Relaxed crystal structures

Gd3Rh2B2N3 (I4/mmm), relaxed in r2SCAN:
{"group": "I4/mmm", "cell": {"a": 3.682, "c": 19.901}, "sites": [["Gd", "2a", 0, 0, 0], ["Gd", "4e", 0, 0, 0.3781], ["Rh", "4d", 0, 0.5, 0.25], ["B", "4e", 0, 0, 0.1921], ["N", "2b", 0, 0, 0.5], ["N", "4e", 0, 0, 0.1177]]}

Ti2Rh6B (Fm-3m), relaxed in r2SCAN:
{"group": "Fm-3m", "cell": {"a": 7.835}, "sites": [["B", "4a", 0, 0, 0], ["Ti", "8c", 0.25, 0.25, 0.25], ["Rh", "24e", 0.2582, 0, 0]]}

NbRhB (Pnma), relaxed in r2SCAN:
{"group": "Pnma", "cell": {"a": 6.144, "b": 3.424, "c": 7.014}, "sites": [["Nb", "4c", 0.023, 0.25, 0.6758], ["Rh", "4c", 0.1512, 0.25, 0.0613], ["B", "4c", 0.7643, 0.25, 0.1282]]}

Ru3RhB6 (P3m1), relaxed in r2SCAN:
{"group": "P3m1", "cell": {"a": 2.932, "c": 12.675}, "sites": [["Rh", "1b", "1/3", "2/3", 0.14], ["Ru", "1b", "1/3", "2/3", 0.3596], ["Ru", "1c", "2/3", "1/3", 0.641], ["Ru", "1c", "2/3", "1/3", 0.8618], ["B", "1c", "2/3", "1/3", 0.2523], ["B", "1b", "1/3", "2/3", 0.7509], ["B", "1c", "2/3", "1/3", 0.0324], ["B", "1b", "1/3", "2/3", 0.9689], ["B", "1c", "2/3", "1/3", 0.4694], ["B", "1b", "1/3", "2/3", 0.5316]]}

TcRu2RhB6 (P3m1), relaxed in r2SCAN:
{"group": "P3m1", "cell": {"a": 2.92, "c": 12.811}, "sites": [["Rh", "1b", "1/3", "2/3", 0.139], ["Tc", "1b", "1/3", "2/3", 0.3611], ["Ru", "1c", "2/3", "1/3", 0.644], ["Ru", "1c", "2/3", "1/3", 0.8629], ["B", "1c", "2/3", "1/3", 0.2514], ["B", "1b", "1/3", "2/3", 0.7514], ["B", "1c", "2/3", "1/3", 0.0316], ["B", "1b", "1/3", "2/3", 0.9693], ["B", "1c", "2/3", "1/3", 0.4736], ["B", "1b", "1/3", "2/3", 0.532]]}

TcRu3B6 (P3m1), relaxed in r2SCAN:
{"group": "P3m1", "cell": {"a": 2.898, "c": 12.901}, "sites": [["Ru", "1b", "1/3", "2/3", 0.139], ["Tc", "1b", "1/3", "2/3", 0.3617], ["Ru", "1c", "2/3", "1/3", 0.6427], ["Ru", "1c", "2/3", "1/3", 0.861], ["B", "1c", "2/3", "1/3", 0.2483], ["B", "1b", "1/3", "2/3", 0.7514], ["B", "1c", "2/3", "1/3", 0.0303], ["B", "1b", "1/3", "2/3", 0.9701], ["B", "1c", "2/3", "1/3", 0.4726], ["B", "1b", "1/3", "2/3", 0.5306]]}

Ru2RhB4 (R-3m), relaxed in r2SCAN:
{"group": "R-3m", "cell": {"a": 2.92, "c": 27.453}, "sites": [["Rh", "3a", 0, 0, 0], ["Ru", "6c", 0, 0, 0.1013], ["B", "6c", 0, 0, 0.2813], ["B", "6c", 0, 0, 0.1806]]}

TcRu2RhB6 (P-6m2), relaxed in r2SCAN:
{"group": "P-6m2", "cell": {"a": 2.905, "c": 12.88}, "sites": [["Rh", "1c", "1/3", "2/3", 0], ["B", "2i", "2/3", "1/3", 0.1093], ["Ru", "2h", "1/3", "2/3", 0.2162], ["B", "2i", "2/3", "1/3", 0.3298], ["B", "2h", "1/3", "2/3", 0.3868], ["Tc", "1f", "2/3", "1/3", 0.5]]}

Ru3RhB6 (P-6m2), relaxed in r2SCAN:
{"group": "P-6m2", "cell": {"a": 2.923, "c": 12.723}, "sites": [["Rh", "1c", "1/3", "2/3", 0], ["B", "2i", "2/3", "1/3", 0.1089], ["Ru", "2h", "1/3", "2/3", 0.218], ["B", "2i", "2/3", "1/3", 0.327], ["B", "2h", "1/3", "2/3", 0.3883], ["Ru", "1f", "2/3", "1/3", 0.5]]}

RhBeB (Pmn21), relaxed in r2SCAN:
{"group": "Pmn2_1", "cell": {"a": 3.244, "b": 4.165, "c": 4.36}, "sites": [["Rh", "2a", 0, 0.1336, 0.25], ["B", "2a", 0, 0.6755, 0.0056], ["Be", "2a", 0, 0.6172, 0.4793]]}

TcRu2RhB6 (P-6m2), relaxed in r2SCAN:
{"group": "P-6m2", "cell": {"a": 2.905, "c": 25.776}, "sites": [["B", "1e", "2/3", "1/3", 0], ["Rh", "2h", "1/3", "2/3", 0.0534], ["B", "2i", "2/3", "1/3", 0.1088], ["Ru", "2h", "1/3", "2/3", 0.1617], ["B", "2i", "2/3", "1/3", 0.2186], ["B", "2h", "1/3", "2/3", 0.247], ["Tc", "2i", "2/3", "1/3", 0.3037], ["B", "2h", "1/3", "2/3", 0.3603], ["B", "2i", "2/3", "1/3", 0.3891], ["Ru", "2h", "1/3", "2/3", 0.4453], ["B", "1f", "2/3", "1/3", 0.5]]}
